Relaxed structures from a DFT study of a free-standing 1.65 nm diameter [10-10] nanowire of Os (P63/mmc); 72 atoms per repeat

They can include metastable forms, forms that only their symmetry keeps from distorting, and reference structures, such as a clean host or a free molecule. Many lattices were held, and may come from another functional.

A wire (72 Os atoms), relaxed in PBEsol:
72
Lattice="4.7467 0 0 0 27.1 0 0 -13.55 23.4693" pbc="T F F"
Os 0.781 2.196 5.442
Os 3.179 3.398 5.373
Os 0.786 4.788 5.375
Os 3.163 6.076 5.36
Os 0.79 7.474 5.36
Os 3.16 8.762 5.375
Os 0.805 10.152 5.373
Os 3.154 11.354 5.442
Os 3.919 1.98 7.432
Os 3.954 4.719 7.444
Os 1.586 6.121 7.444
Os 3.96 7.429 7.444
Os 1.581 8.831 7.444
Os 1.546 11.57 7.432
Os 1.613 3.432 7.462
Os 3.987 10.118 7.462
Os 1.561 0.804 7.55
Os 3.934 12.746 7.55
Os 0.783 -0.531 9.635
Os 3.186 0.596 9.552
Os 0.769 2.05 9.595
Os 3.175 3.368 9.587
Os 0.785 4.749 9.587
Os 3.165 6.087 9.581
Os 0.792 7.463 9.581
Os 3.158 8.801 9.587
Os 0.801 10.182 9.587
Os 3.142 11.5 9.595
Os 0.812 12.954 9.552
Os 3.156 14.081 9.635
Os 3.994 -0.611 11.735
Os 1.637 0.614 11.735
Os 3.919 1.986 11.735
Os 1.594 3.391 11.735
Os 3.95 4.73 11.735
Os 1.583 6.103 11.735
Os 3.956 7.447 11.735
Os 1.577 8.82 11.735
Os 3.968 10.159 11.735
Os 1.546 11.564 11.735
Os 4.01 12.936 11.735
Os 1.62 14.161 11.735
Os 0.783 -0.531 13.835
Os 3.156 14.081 13.835
Os 3.186 0.596 13.917
Os 0.769 2.05 13.874
Os 3.175 3.368 13.882
Os 0.785 4.749 13.883
Os 3.165 6.087 13.889
Os 0.792 7.463 13.889
Os 3.158 8.801 13.883
Os 0.801 10.182 13.882
Os 3.142 11.5 13.874
Os 0.812 12.954 13.917
Os 1.561 0.804 15.919
Os 3.934 12.746 15.919
Os 3.919 1.98 16.037
Os 1.613 3.432 16.007
Os 3.954 4.719 16.025
Os 1.586 6.121 16.025
Os 3.96 7.429 16.025
Os 1.581 8.831 16.025
Os 3.987 10.118 16.007
Os 1.546 11.57 16.037
Os 0.781 2.196 18.027
Os 3.154 11.354 18.027
Os 3.179 3.398 18.096
Os 0.786 4.788 18.094
Os 3.163 6.076 18.109
Os 0.79 7.474 18.109
Os 3.16 8.762 18.094
Os 0.805 10.152 18.096

A wire (72 Os atoms), relaxed in r2SCAN:
72
Lattice="4.7467 0 0 0 27.1 0 0 -13.55 23.4693" pbc="T F F"
Os 3.18 3.382 5.347
Os 3.166 6.068 5.335
Os 0.792 7.482 5.335
Os 0.807 10.168 5.347
Os 0.784 2.173 5.421
Os 0.788 4.784 5.351
Os 3.161 8.766 5.351
Os 3.158 11.377 5.421
Os 3.912 1.957 7.415
Os 1.613 3.423 7.443
Os 3.954 4.708 7.425
Os 1.585 6.121 7.426
Os 3.958 7.429 7.426
Os 1.58 8.842 7.425
Os 3.987 10.127 7.443
Os 1.538 11.593 7.415
Os 1.559 0.782 7.535
Os 3.933 12.768 7.535
Os 3.188 0.566 9.541
Os 0.814 12.984 9.541
Os 0.781 -0.555 9.62
Os 0.769 2.034 9.582
Os 3.173 3.354 9.578
Os 0.785 4.742 9.577
Os 3.166 6.082 9.57
Os 0.792 7.468 9.57
Os 3.158 8.808 9.577
Os 0.8 10.196 9.578
Os 3.142 11.516 9.582
Os 3.154 14.105 9.62
Os 4.002 -0.642 11.735
Os 1.637 0.576 11.735
Os 3.915 1.963 11.735
Os 1.594 3.379 11.735
Os 3.952 4.718 11.735
Os 1.582 6.1 11.735
Os 3.955 7.45 11.735
Os 1.578 8.832 11.735
Os 3.967 10.171 11.735
Os 1.542 11.587 11.735
Os 4.01 12.974 11.735
Os 1.628 14.192 11.735
Os 0.781 -0.555 13.849
Os 3.154 14.105 13.849
Os 3.188 0.566 13.928
Os 0.769 2.034 13.887
Os 3.173 3.354 13.891
Os 0.785 4.742 13.893
Os 3.166 6.082 13.899
Os 0.792 7.468 13.899
Os 3.158 8.808 13.893
Os 0.8 10.196 13.891
Os 3.142 11.516 13.887
Os 0.814 12.984 13.928
Os 1.559 0.782 15.934
Os 3.933 12.768 15.934
Os 1.613 3.423 16.026
Os 3.954 4.708 16.044
Os 1.585 6.121 16.043
Os 3.958 7.429 16.043
Os 1.58 8.842 16.044
Os 3.987 10.127 16.026
Os 3.912 1.957 16.054
Os 1.538 11.593 16.054
Os 0.784 2.173 18.048
Os 3.158 11.377 18.048
Os 3.18 3.382 18.122
Os 0.788 4.784 18.119
Os 3.166 6.068 18.134
Os 0.792 7.482 18.134
Os 3.161 8.766 18.119
Os 0.807 10.168 18.122
